Relaxed structures from a DFT study of acetylacetone (enol) adsorbed on amorphous HfO2 with 6.7 OH per nm²

They can include metastable forms and reference structures, such as a clean host or a free molecule. Learned potentials proposed many of the starting structures, and made any amorphous part.

A slab (C5H22Hf28O65), relaxed in r2SCAN+rVV10 with the first 49 atoms held:
120
Lattice="11.0452 0 0 -0.3012 10.8186 0 0 0 34" pbc="T T F"
H 3.936 6.808 5
O 4.146 7.473 5.655
H 0.503 1.544 6.021
H 2.618 3.776 6.006
O 1.034 0.885 6.479
O 1.971 3.436 6.627
H 6.892 8.544 6.691
O 1.544 9.102 6.869
O 9.528 8.735 7.066
Hf 3.057 7.979 7.209
H 4.377 10.627 7.22
O 2.018 6.307 7.3
O 4.565 9.685 7.311
O 6.901 8.257 7.61
Hf -0.088 9.996 7.559
O 10.165 4.413 7.75
Hf 2.333 1.742 7.914
O 4.261 1.958 7.916
Hf 1.026 4.792 7.981
H 6.879 6.044 7.958
O 9.872 0.572 8.287
O 6.962 5.309 8.578
O 7.571 2.533 8.751
Hf 8.725 8.243 8.782
O 1.72 0.124 8.932
Hf 5.617 9.168 9.042
O 1.548 3.061 9.13
Hf 8.717 4.309 9.109
O 3.958 7.954 9.117
Hf 5.618 2.347 9.356
O 9.403 6.454 9.389
O 10.53 9.066 9.431
O 5.564 0.263 9.567
Hf 8.797 1.012 9.78
O 7.66 9.826 9.836
O 0.983 5.385 9.872
O 5.046 4.194 9.951
O 6.887 7.56 9.973
O 9.74 2.813 10.215
Hf 6.206 5.764 10.69
O 1.466 8.172 10.661
Hf 0.733 10.249 10.7
Hf -0.152 6.857 10.828
Hf 0.517 3.438 10.92
O 7.726 4.499 10.956
O 4.279 2.079 11.061
O 6.846 1.814 11.203
Hf 3.387 7.977 11.179
O 5.192 9.052 11.168
O 9.98 0.157 11.235
O 0.993 1.482 11.345
O 4.169 6.113 11.328
O 2.797 10.163 11.548
Hf 5.186 0.303 11.642
O 10.297 5.037 11.589
Hf 4.017 3.999 11.754
O 9.397 8.087 11.796
Hf 7.368 8.716 11.772
O 2.08 3.874 12.17
O 6.727 6.893 12.474
Hf 7.474 3.122 12.611
O 5.761 4.241 12.595
O 6.681 10.464 12.562
O 0.453 9.894 12.721
O 0.389 6.865 12.92
Hf 10.778 1.06 12.966
O 8.849 1.711 13.21
O -0.085 3.154 13.233
O 3.011 8.108 13.252
O 4.385 0.208 13.507
Hf 10.222 5.143 13.572
Hf 10.148 8.577 13.738
Hf 2.244 10.077 13.739
O 8.279 4.695 13.789
H 5.765 4.883 13.888
O 7.946 8.749 13.87
O 3.18 5.206 14.023
O 1.539 1.224 14.096
O 6.56 1.898 14.132
Hf 7.943 0.172 14.248
Hf 1.849 3.322 14.168
O 3.883 2.867 14.316
O 9.648 10.501 14.345
Hf 7.417 6.684 14.384
Hf 1.918 6.803 14.385
O 9.464 6.82 14.64
O 0.729 5.051 14.836
O 5.851 5.319 14.811
O 0.976 8.616 14.872
Hf 4.918 1.312 15.087
O 3.103 10.645 15.694
O 6.11 10.617 15.654
Hf 4.18 4.665 15.788
H 5.997 9.68 15.897
O 6.669 7.587 16.006
O 8.642 1.487 16.094
H 0.346 0.532 16.226
H 7.889 3.06 16.221
O 2.942 6.44 16.195
O 2.323 3.601 16.263
H 2.53 10.627 16.464
O 5.023 2.793 16.617
H 1.656 4.222 16.578
H 6.062 7.07 16.56
O 7.97 3.951 16.657
C 9.69 1.661 16.78
H 9.665 6.033 16.945
C 10.647 0.541 17.031
H 3.198 6.932 16.979
H 9.836 10.4 17.007
C 9.149 4.015 17.245
C 9.996 2.937 17.33
H 5.411 2.822 17.492
O 4.974 5.517 17.459
H 5.805 5.167 17.791
C 9.468 5.357 17.786
H 10.926 3.055 17.867
H 0.119 0.686 17.979
H 8.61 5.766 18.323
H 10.341 5.332 18.433

A slab (C5H22Hf28O65), relaxed in r2SCAN+rVV10 with the first 49 atoms held:
120
Lattice="11.0452 0 0 -0.3012 10.8186 0 0 0 34" pbc="T T F"
H 3.936 6.808 5
O 4.146 7.473 5.655
H 0.503 1.544 6.021
H 2.618 3.776 6.006
O 1.034 0.885 6.479
O 1.971 3.436 6.627
H 6.892 8.544 6.691
O 1.544 9.102 6.869
O 9.528 8.735 7.066
Hf 3.057 7.979 7.209
H 4.377 10.627 7.22
O 2.018 6.307 7.3
O 4.565 9.685 7.311
O 6.901 8.257 7.61
Hf -0.088 9.996 7.559
O 10.165 4.413 7.75
Hf 2.333 1.742 7.914
O 4.261 1.958 7.916
Hf 1.026 4.792 7.981
H 6.879 6.044 7.958
O 9.872 0.572 8.287
O 6.962 5.309 8.578
O 7.571 2.533 8.751
Hf 8.725 8.243 8.782
O 1.72 0.124 8.932
Hf 5.617 9.168 9.042
O 1.548 3.061 9.13
Hf 8.717 4.309 9.109
O 3.958 7.954 9.117
Hf 5.618 2.347 9.356
O 9.403 6.454 9.389
O 10.53 9.066 9.431
O 5.564 0.263 9.567
Hf 8.797 1.012 9.78
O 7.66 9.826 9.836
O 0.983 5.385 9.872
O 5.046 4.194 9.951
O 6.887 7.56 9.973
O 9.74 2.813 10.215
Hf 6.206 5.764 10.69
O 1.466 8.172 10.661
Hf 0.733 10.249 10.7
Hf -0.152 6.857 10.828
Hf 0.517 3.438 10.92
O 7.726 4.499 10.956
O 4.279 2.079 11.061
O 6.846 1.814 11.203
Hf 3.387 7.977 11.179
O 5.192 9.052 11.168
O 9.98 0.157 11.238
O 0.991 1.484 11.345
O 4.169 6.112 11.328
O 2.799 10.166 11.549
Hf 5.181 0.302 11.642
O 10.304 5.036 11.599
Hf 4.019 4.001 11.757
O 9.399 8.086 11.792
Hf 7.369 8.716 11.767
O 2.082 3.871 12.176
O 6.724 6.896 12.475
O 6.682 10.464 12.549
Hf 7.474 3.122 12.606
O 5.759 4.239 12.606
O 0.458 9.893 12.721
O 0.392 6.864 12.922
Hf 10.784 1.06 12.973
O 8.854 1.713 13.207
O -0.082 3.152 13.251
O 3.016 8.11 13.251
O 4.394 0.202 13.513
Hf 10.219 5.142 13.584
Hf 10.152 8.576 13.733
Hf 2.247 10.087 13.744
O 8.267 4.711 13.753
H 5.794 4.859 13.921
O 7.951 8.755 13.862
O 3.195 5.205 14.03
O 1.554 1.223 14.088
O 6.566 1.889 14.123
Hf 7.944 0.167 14.232
Hf 1.855 3.319 14.175
O 3.889 2.864 14.331
O 9.656 10.5 14.349
Hf 7.422 6.688 14.379
Hf 1.925 6.805 14.38
O 9.463 6.824 14.634
O 0.739 5.051 14.839
O 5.882 5.296 14.844
O 0.979 8.615 14.875
Hf 4.931 1.312 15.091
O 6.123 10.604 15.652
O 3.106 10.655 15.702
Hf 4.184 4.662 15.797
H 6.005 9.66 15.869
H 8.563 3.135 16.015
O 6.64 7.622 15.977
O 8.687 1.466 16.058
O 2.935 6.439 16.196
O 2.338 3.591 16.271
O 8.897 3.994 16.401
H 2.503 10.693 16.448
H 6.046 7.104 16.542
O 5.038 2.794 16.625
H 1.676 4.201 16.615
H 10.519 10.428 16.643
C 9.579 1.291 16.939
H 3.195 6.93 16.979
H 10.859 5.533 17.109
H 8.888 10.022 17.168
C 9.836 3.702 17.28
C 9.706 10.73 17.312
H 5.455 2.81 17.487
O 4.93 5.53 17.485
C 10.192 2.407 17.571
C 10.45 4.899 17.902
H 5.721 5.2 17.916
H 10.971 2.236 18.3
H 10.064 10.692 18.341
H 9.68 5.486 18.408
H 0.184 4.63 18.612

A slab (C5H22Hf28O65), relaxed in r2SCAN+rVV10 with the first 49 atoms held:
120
Lattice="11.0452 0 0 -0.3012 10.8186 0 0 0 34" pbc="T T F"
H 3.936 6.808 5
O 4.146 7.473 5.655
H 0.503 1.544 6.021
H 2.618 3.776 6.006
O 1.034 0.885 6.479
O 1.971 3.436 6.627
H 6.892 8.544 6.691
O 1.544 9.102 6.869
O 9.528 8.735 7.066
Hf 3.057 7.979 7.209
H 4.377 10.627 7.22
O 2.018 6.307 7.3
O 4.565 9.685 7.311
O 6.901 8.257 7.61
Hf -0.088 9.996 7.559
O 10.165 4.413 7.75
Hf 2.333 1.742 7.914
O 4.261 1.958 7.916
Hf 1.026 4.792 7.981
H 6.879 6.044 7.958
O 9.872 0.572 8.287
O 6.962 5.309 8.578
O 7.571 2.533 8.751
Hf 8.725 8.243 8.782
O 1.72 0.124 8.932
Hf 5.617 9.168 9.042
O 1.548 3.061 9.13
Hf 8.717 4.309 9.109
O 3.958 7.954 9.117
Hf 5.618 2.347 9.356
O 9.403 6.454 9.389
O 10.53 9.066 9.431
O 5.564 0.263 9.567
Hf 8.797 1.012 9.78
O 7.66 9.826 9.836
O 0.983 5.385 9.872
O 5.046 4.194 9.951
O 6.887 7.56 9.973
O 9.74 2.813 10.215
Hf 6.206 5.764 10.69
O 1.466 8.172 10.661
Hf 0.733 10.249 10.7
Hf -0.152 6.857 10.828
Hf 0.517 3.438 10.92
O 7.726 4.499 10.956
O 4.279 2.079 11.061
O 6.846 1.814 11.203
Hf 3.387 7.977 11.179
O 5.192 9.052 11.168
O 9.98 0.157 11.236
O 0.993 1.482 11.345
O 4.169 6.112 11.329
O 2.797 10.163 11.548
Hf 5.185 0.303 11.643
O 10.297 5.037 11.588
Hf 4.017 3.999 11.755
O 9.397 8.087 11.796
Hf 7.368 8.715 11.772
O 2.08 3.873 12.172
O 6.727 6.893 12.475
Hf 7.474 3.121 12.611
O 5.761 4.239 12.598
O 6.681 10.464 12.561
O 0.453 9.893 12.721
O 0.39 6.864 12.919
Hf 10.778 1.06 12.967
O 8.849 1.71 13.212
O -0.085 3.154 13.233
O 3.011 8.108 13.252
O 4.384 0.209 13.507
Hf 10.222 5.143 13.57
Hf 10.148 8.576 13.737
Hf 2.244 10.079 13.739
O 8.28 4.697 13.782
H 5.771 4.876 13.894
O 7.946 8.748 13.869
O 3.183 5.206 14.025
O 1.538 1.223 14.097
O 6.561 1.896 14.132
Hf 7.942 0.169 14.247
Hf 1.849 3.32 14.171
O 3.882 2.866 14.319
O 9.649 10.5 14.344
Hf 7.418 6.682 14.385
Hf 1.919 6.803 14.385
O 9.465 6.819 14.64
O 0.729 5.05 14.837
O 5.857 5.311 14.818
O 0.976 8.615 14.872
Hf 4.919 1.312 15.088
O 6.106 10.609 15.649
O 3.102 10.646 15.695
Hf 4.181 4.664 15.79
H 5.993 9.671 15.888
O 6.661 7.593 16
O 8.639 1.469 16.099
H 7.957 3.073 16.211
O 2.942 6.44 16.196
H 0.28 0.37 16.277
O 2.325 3.601 16.265
H 2.522 10.638 16.46
O 5.027 2.793 16.618
O 8.076 3.964 16.636
H 1.656 4.219 16.582
H 6.058 7.075 16.556
C 9.684 1.597 16.8
H 9.826 5.977 16.923
H 3.198 6.933 16.979
C 10.576 0.43 17.075
H 9.712 10.318 17.056
C 9.251 3.977 17.238
C 10.044 2.86 17.345
H 5.406 2.818 17.497
O 4.969 5.518 17.463
H 5.798 5.175 17.806
C 9.629 5.308 17.769
H -0.072 2.939 17.89
H 0.043 0.555 18.029
H 8.798 5.743 18.328
H 10.515 5.252 18.396

A slab (C5H22Hf28O65), relaxed in r2SCAN+rVV10 with the first 49 atoms held:
120
Lattice="11.0452 0 0 -0.3012 10.8186 0 0 0 34" pbc="T T F"
H 3.936 6.808 5
O 4.146 7.473 5.655
H 0.503 1.544 6.021
H 2.618 3.776 6.006
O 1.034 0.885 6.479
O 1.971 3.436 6.627
H 6.892 8.544 6.691
O 1.544 9.102 6.869
O 9.528 8.735 7.066
Hf 3.057 7.979 7.209
H 4.377 10.627 7.22
O 2.018 6.307 7.3
O 4.565 9.685 7.311
O 6.901 8.257 7.61
Hf -0.088 9.996 7.559
O 10.165 4.413 7.75
Hf 2.333 1.742 7.914
O 4.261 1.958 7.916
Hf 1.026 4.792 7.981
H 6.879 6.044 7.958
O 9.872 0.572 8.287
O 6.962 5.309 8.578
O 7.571 2.533 8.751
Hf 8.725 8.243 8.782
O 1.72 0.124 8.932
Hf 5.617 9.168 9.042
O 1.548 3.061 9.13
Hf 8.717 4.309 9.109
O 3.958 7.954 9.117
Hf 5.618 2.347 9.356
O 9.403 6.454 9.389
O 10.53 9.066 9.431
O 5.564 0.263 9.567
Hf 8.797 1.012 9.78
O 7.66 9.826 9.836
O 0.983 5.385 9.872
O 5.046 4.194 9.951
O 6.887 7.56 9.973
O 9.74 2.813 10.215
Hf 6.206 5.764 10.69
O 1.466 8.172 10.661
Hf 0.733 10.249 10.7
Hf -0.152 6.857 10.828
Hf 0.517 3.438 10.92
O 7.726 4.499 10.956
O 4.279 2.079 11.061
O 6.846 1.814 11.203
Hf 3.387 7.977 11.179
O 5.192 9.052 11.168
O 9.98 0.157 11.236
O 0.993 1.482 11.345
O 4.169 6.112 11.328
O 2.797 10.163 11.548
Hf 5.185 0.303 11.643
O 10.297 5.037 11.588
Hf 4.017 3.999 11.754
O 9.397 8.087 11.796
Hf 7.368 8.715 11.772
O 2.08 3.873 12.171
O 6.727 6.893 12.474
Hf 7.474 3.121 12.611
O 5.761 4.239 12.597
O 6.681 10.464 12.561
O 0.453 9.893 12.721
O 0.389 6.864 12.919
Hf 10.778 1.06 12.967
O 8.849 1.71 13.211
O -0.085 3.154 13.233
O 3.011 8.108 13.252
O 4.384 0.209 13.507
Hf 10.222 5.143 13.571
Hf 10.148 8.576 13.737
Hf 2.244 10.078 13.739
O 8.279 4.696 13.785
H 5.768 4.879 13.892
O 7.946 8.749 13.869
O 3.181 5.205 14.024
O 1.538 1.224 14.097
O 6.561 1.897 14.133
Hf 7.943 0.17 14.248
Hf 1.849 3.321 14.17
O 3.882 2.866 14.319
O 9.649 10.5 14.344
Hf 7.418 6.683 14.385
Hf 1.919 6.803 14.385
O 9.465 6.819 14.64
O 0.728 5.05 14.836
O 5.854 5.315 14.815
O 0.975 8.615 14.872
Hf 4.918 1.312 15.088
O 3.103 10.645 15.695
O 6.107 10.612 15.651
Hf 4.18 4.664 15.789
H 5.995 9.675 15.893
O 6.665 7.59 16.004
O 8.64 1.474 16.098
H 7.924 3.062 16.214
O 2.942 6.441 16.195
H 0.31 0.443 16.255
O 2.324 3.601 16.265
H 2.526 10.632 16.462
O 5.026 2.793 16.618
O 8.023 3.953 16.643
H 1.655 4.221 16.581
H 6.059 7.072 16.558
C 9.686 1.624 16.794
H 9.747 6 16.935
H 3.197 6.933 16.979
H 9.771 10.353 17.038
C 10.609 0.48 17.057
C 9.198 3.993 17.242
C 10.017 2.894 17.342
H 5.417 2.821 17.492
O 4.97 5.518 17.462
H 5.797 5.171 17.805
C 9.545 5.33 17.778
H 10.946 2.993 17.885
H 0.08 0.616 18.008
H 8.698 5.754 18.321
H 10.421 5.289 18.42

A slab (C5H22Hf28O65), relaxed in r2SCAN+rVV10 with the first 49 atoms held:
120
Lattice="11.0452 0 0 -0.3012 10.8186 0 0 0 34" pbc="T T F"
H 3.936 6.808 5
O 4.146 7.473 5.655
H 0.503 1.544 6.021
H 2.618 3.776 6.006
O 1.034 0.885 6.479
O 1.971 3.436 6.627
H 6.892 8.544 6.691
O 1.544 9.102 6.869
O 9.528 8.735 7.066
Hf 3.057 7.979 7.209
H 4.377 10.627 7.22
O 2.018 6.307 7.3
O 4.565 9.685 7.311
O 6.901 8.257 7.61
Hf -0.088 9.996 7.559
O 10.165 4.413 7.75
Hf 2.333 1.742 7.914
O 4.261 1.958 7.916
Hf 1.026 4.792 7.981
H 6.879 6.044 7.958
O 9.872 0.572 8.287
O 6.962 5.309 8.578
O 7.571 2.533 8.751
Hf 8.725 8.243 8.782
O 1.72 0.124 8.932
Hf 5.617 9.168 9.042
O 1.548 3.061 9.13
Hf 8.717 4.309 9.109
O 3.958 7.954 9.117
Hf 5.618 2.347 9.356
O 9.403 6.454 9.389
O 10.53 9.066 9.431
O 5.564 0.263 9.567
Hf 8.797 1.012 9.78
O 7.66 9.826 9.836
O 0.983 5.385 9.872
O 5.046 4.194 9.951
O 6.887 7.56 9.973
O 9.74 2.813 10.215
Hf 6.206 5.764 10.69
O 1.466 8.172 10.661
Hf 0.733 10.249 10.7
Hf -0.152 6.857 10.828
Hf 0.517 3.438 10.92
O 7.726 4.499 10.956
O 4.279 2.079 11.061
O 6.846 1.814 11.203
Hf 3.387 7.977 11.179
O 5.192 9.052 11.168
O 9.953 0.165 11.26
O 0.98 1.474 11.333
O 4.174 6.113 11.332
O 2.799 10.179 11.541
Hf 5.148 0.298 11.632
O 10.292 5.043 11.589
Hf 4.027 4.001 11.782
O 9.395 8.091 11.786
Hf 7.372 8.701 11.751
O 2.088 3.876 12.166
O 6.729 6.885 12.47
O 6.685 10.465 12.512
Hf 7.484 3.124 12.602
O 5.782 4.242 12.614
O 0.453 9.899 12.722
O 0.386 6.878 12.908
Hf 10.781 1.063 12.979
O -0.076 3.158 13.188
O 3.018 8.12 13.239
O 8.855 1.726 13.281
O 4.423 0.149 13.529
Hf 10.233 5.144 13.574
Hf 10.153 8.579 13.729
O 8.285 4.699 13.791
O 7.932 8.749 13.847
Hf 2.24 10.083 13.759
H 5.815 4.849 13.932
O 3.225 5.219 14.008
O 1.559 1.226 14.061
O 6.569 1.881 14.134
Hf 7.91 0.133 14.17
Hf 1.84 3.315 14.165
O 3.896 2.864 14.251
O 9.628 10.496 14.348
Hf 7.427 6.685 14.375
Hf 1.933 6.801 14.367
O 9.464 6.828 14.627
O 0.773 5.068 14.785
O 5.903 5.284 14.857
O 0.982 8.611 14.859
Hf 4.901 1.331 15.074
O 3.068 10.703 15.709
O 6.173 10.654 15.683
Hf 4.178 4.684 15.787
H 6.053 9.719 15.932
H 7.756 3.4 15.982
O 6.677 7.609 15.994
O 2.377 3.567 16.235
O 2.965 6.465 16.166
O 10.673 2.742 16.254
H 2.399 10.788 16.397
H 0.4 1.407 16.513
O 5.029 2.797 16.611
H 1.642 4.04 16.643
H 6.077 7.1 16.56
C 9.528 2.428 16.674
O 0.421 0.438 16.822
C 8.472 3.483 16.806
H 8.928 4.472 16.773
H 10.385 8.897 16.91
C 9.219 1.083 17.028
H 3.166 6.929 16.981
C 10.22 0.129 17.084
H 8.219 0.815 17.34
H 8.664 9.223 17.293
O 4.913 5.519 17.491
C 9.695 9.533 17.469
H 5.079 2.759 17.567
H 7.916 3.351 17.736
H 5.685 5.152 17.925
H 9.92 9.401 18.532

A slab (C5H22Hf28O65), relaxed in r2SCAN+rVV10 with the first 49 atoms held:
120
Lattice="11.0452 0 0 -0.3012 10.8186 0 0 0 34" pbc="T T F"
H 3.936 6.808 5
O 4.146 7.473 5.655
H 0.503 1.544 6.021
H 2.618 3.776 6.006
O 1.034 0.885 6.479
O 1.971 3.436 6.627
H 6.892 8.544 6.691
O 1.544 9.102 6.869
O 9.528 8.735 7.066
Hf 3.057 7.979 7.209
H 4.377 10.627 7.22
O 2.018 6.307 7.3
O 4.565 9.685 7.311
O 6.901 8.257 7.61
Hf -0.088 9.996 7.559
O 10.165 4.413 7.75
Hf 2.333 1.742 7.914
O 4.261 1.958 7.916
Hf 1.026 4.792 7.981
H 6.879 6.044 7.958
O 9.872 0.572 8.287
O 6.962 5.309 8.578
O 7.571 2.533 8.751
Hf 8.725 8.243 8.782
O 1.72 0.124 8.932
Hf 5.617 9.168 9.042
O 1.548 3.061 9.13
Hf 8.717 4.309 9.109
O 3.958 7.954 9.117
Hf 5.618 2.347 9.356
O 9.403 6.454 9.389
O 10.53 9.066 9.431
O 5.564 0.263 9.567
Hf 8.797 1.012 9.78
O 7.66 9.826 9.836
O 0.983 5.385 9.872
O 5.046 4.194 9.951
O 6.887 7.56 9.973
O 9.74 2.813 10.215
Hf 6.206 5.764 10.69
O 1.466 8.172 10.661
Hf 0.733 10.249 10.7
Hf -0.152 6.857 10.828
Hf 0.517 3.438 10.92
O 7.726 4.499 10.956
O 4.279 2.079 11.061
O 6.846 1.814 11.203
Hf 3.387 7.977 11.179
O 5.192 9.052 11.168
O 9.989 0.152 11.222
O 0.995 1.479 11.332
O 4.164 6.114 11.334
O 2.807 10.167 11.535
Hf 5.225 0.315 11.641
O 10.306 5.049 11.603
Hf 4.02 3.992 11.751
O 9.375 8.082 11.777
Hf 7.334 8.721 11.777
O 2.084 3.87 12.176
O 6.707 6.885 12.48
Hf 7.466 3.104 12.645
O 5.751 4.22 12.617
O 6.677 10.46 12.572
O 0.472 9.849 12.721
O 0.388 6.891 12.944
Hf 10.761 1.054 12.95
O 8.841 1.704 13.227
O 10.956 3.146 13.217
O 2.974 8.128 13.253
O 4.36 0.303 13.468
Hf 10.215 5.135 13.584
Hf 10.07 8.558 13.687
Hf 2.283 10.149 13.675
O 8.27 4.685 13.803
H 5.766 4.839 13.936
O 7.929 8.727 13.865
O 1.544 1.217 14.049
O 3.227 5.188 14.004
O 6.564 1.876 14.168
Hf 1.852 3.29 14.17
Hf 7.945 0.172 14.32
Hf 1.988 6.708 14.334
O 9.655 10.472 14.253
O 3.869 2.853 14.374
Hf 7.399 6.665 14.388
O 9.445 6.812 14.626
O 0.75 5.03 14.808
O 5.859 5.277 14.857
O 0.968 8.608 14.954
Hf 4.923 1.286 15.131
O 5.972 10.501 15.545
O 3.055 10.637 15.657
Hf 4.187 4.624 15.837
H 5.895 9.568 15.812
H 0.887 8.885 15.913
O 6.624 7.587 15.987
O 8.663 0.909 16.223
O 2.951 6.459 16.151
H 0.484 1.135 16.254
O 2.328 3.584 16.258
H 2.464 10.583 16.419
O 5.06 2.78 16.645
H 6.058 7.07 16.581
H 1.656 4.133 16.677
C 9.655 0.36 16.835
H 3.089 6.923 16.981
C 10.835 1.238 17.096
H 10.498 2.275 17.141
H 8.344 9.337 17.127
C 9.308 9.832 17.203
H 5.739 2.823 17.321
H 10.661 6.927 17.257
O 0.588 9.39 17.41
O 4.88 5.489 17.518
C 10.424 9.032 17.531
H 0.338 0.957 17.993
H 9.106 7.363 17.997
C 10.166 7.607 17.957
H 5.462 5.113 18.178
H 10.621 7.448 18.937
